Relaxed crystal structures

Ta12MoO33 (C2), relaxed in HSE06:
{"group": "C2", "cell": {"a": 22.367, "b": 3.818, "c": 17.792, "beta": 123.43}, "sites": [["Ta", "4c", 0.0346, 0.0011, 0.286], ["Ta", "4c", 0.0831, 0, 0.619], ["Ta", "4c", 0.1309, 0.5033, 0.2331], ["Ta", "4c", 0.1341, 0.9965, 0.9548], ["Ta", "4c", 0.2012, 0.0005, 0.5257], ["Ta", "4c", 0.2473, 0.4993, 0.1376], ["Mo", "2a", 0, 0.2484, 0], ["O", "2b", 0, -0.0004, 0.5], ["O", "4c", 0.0241, 0.0005, 0.6737], ["O", "4c", 0.0351, 0.4979, 0.0979], ["O", "4c", 0.0496, 0, 0.8439], ["O", "4c", 0.0504, 0.501, 0.2695], ["O", "4c", 0.0707, 1.002, 0.0112], ["O", "4c", 0.0897, 0.4998, 0.6306], ["O", "4c", 0.1059, 0.0013, 0.2314], ["O", "4c", 0.122, 0.0005, 0.4029], ["O", "4c", 0.1474, 0.0003, 0.5738], ["O", "4c", 0.1496, 0.4988, 0.9907], ["O", "4c", 0.175, -0.0002, 0.75], ["O", "4c", 0.1793, 0.4996, 0.1761], ["O", "4c", 0.1969, -0.0004, 0.918], ["O", "4c", 0.2077, 0.5003, 0.3493], ["O", "4c", 0.2219, 0.5004, 0.5186], ["O", "4c", 0.223, -0.0009, 0.1012]]}

AlTaO4 (P2/c), relaxed in HSE06:
{"group": "P2/c", "cell": {"a": 4.522, "b": 5.449, "c": 4.877, "beta": 88.67}, "sites": [["Al", "2f", 0.5, 0.6539, 0.25], ["Ta", "2e", 0, 0.1835, 0.25], ["O", "4g", 0.2325, 0.1187, 0.9126], ["O", "4g", 0.277, 0.3892, 0.427]]}
